Relaxed structures from a DFT study of the reaction MoO2Cl2* → MoO2Cl* + Cl* on Si-terminated tetragonal MoSi2(112) precovered with 8.1 Cl per nm²

They can include metastable forms and reference structures, such as a clean host or a free molecule. Learned potentials proposed many of the starting structures, and made any amorphous part.

A slab (Cl10Mo24Si60), relaxed in rev-vdW-DF2 with the first 48 atoms held:
94
Lattice="12.8556 0 0 -3.222 9.6417 0 0 0 25" pbc="T T F"
Si 3.178 3.18 6
Si 9.606 3.18 6
Si -0.039 6.394 6
Si 6.389 6.394 6
Si 3.172 9.608 6
Si 9.6 9.608 6
Si 5.609 2.397 6.673
Si 12.036 2.397 6.673
Si 2.392 5.611 6.673
Si 8.82 5.611 6.673
Si -0.825 8.825 6.673
Si 5.603 8.825 6.673
Mo 1.581 1.583 7.321
Mo 8.009 1.583 7.321
Mo 4.793 4.797 7.321
Mo 11.22 4.797 7.321
Mo 1.576 8.011 7.321
Mo 8.004 8.011 7.321
Si 3.982 0.769 7.968
Si 10.41 0.769 7.968
Si 0.765 3.983 7.968
Si 7.193 3.983 7.968
Si 3.977 7.197 7.968
Si 10.404 7.197 7.968
Si 3.196 3.199 8.641
Si 9.624 3.199 8.641
Si -0.02 6.413 8.641
Si 6.407 6.413 8.641
Si 3.191 9.627 8.641
Si 9.619 9.627 8.641
Mo 5.597 2.385 9.289
Mo 12.024 2.385 9.289
Mo 2.38 5.599 9.289
Mo 8.808 5.599 9.289
Mo -0.836 8.813 9.289
Mo 5.591 8.813 9.289
Si 1.57 1.571 9.937
Si 7.997 1.571 9.937
Si 4.781 4.785 9.937
Si 11.209 4.785 9.937
Si 1.564 7.999 9.937
Si 7.992 7.999 9.937
Si 4 0.787 10.609
Si 10.428 0.787 10.609
Si 0.784 4.001 10.609
Si 7.212 4.001 10.609
Si 3.995 7.215 10.609
Si 10.423 7.215 10.609
Mo 6.429 0.003 11.319
Mo 3.165 3.166 11.256
Mo 9.63 3.208 11.253
Mo -0.011 6.421 11.3
Mo 6.415 6.412 11.268
Mo 9.608 9.604 11.277
Si 2.494 5.512 11.845
Si -0.802 2.398 11.864
Si 8.824 5.614 11.864
Si -0.91 8.884 11.871
Si 5.583 2.437 11.951
Si 5.581 8.799 11.966
Si 1.702 8.1 12.439
Si 11.229 4.812 12.502
Si 8.078 1.614 12.624
Si 8.07 7.981 12.596
Si 1.587 1.627 12.764
Si 4.79 4.793 12.812
Mo 10.433 0.779 13.11
Mo 7.292 4.061 13.142
Mo 3.96 0.75 13.153
Mo 0.678 4.044 13.23
Mo 3.999 7.155 13.168
Mo -2.379 7.132 13.262
Si 12.75 0.307 13.836
Si 9.59 3.131 13.843
Si 3.692 3.061 13.939
Si 6.403 6.356 13.854
Si 6.264 0.588 13.964
Si 1.696 6.281 13.994
Si -0.101 8.057 14.001
Si 11.842 2.565 14.529
Si 8.907 5.505 14.483
Si -0.691 5.713 14.626
Si 6.588 8.595 14.646
Si 6.842 2.632 15.139
Cl 3.679 8.562 15.297
Cl 2.073 3.561 15.358
Cl 9.947 8.497 15.399
Cl 0.184 9.544 15.606
Cl 8.334 2.064 16.516
Cl 5.257 2.987 16.521
Cl 11.963 2.259 16.595
Cl 8.75 5.546 16.563
Cl -0.648 5.743 16.71
Cl 6.731 8.502 16.718
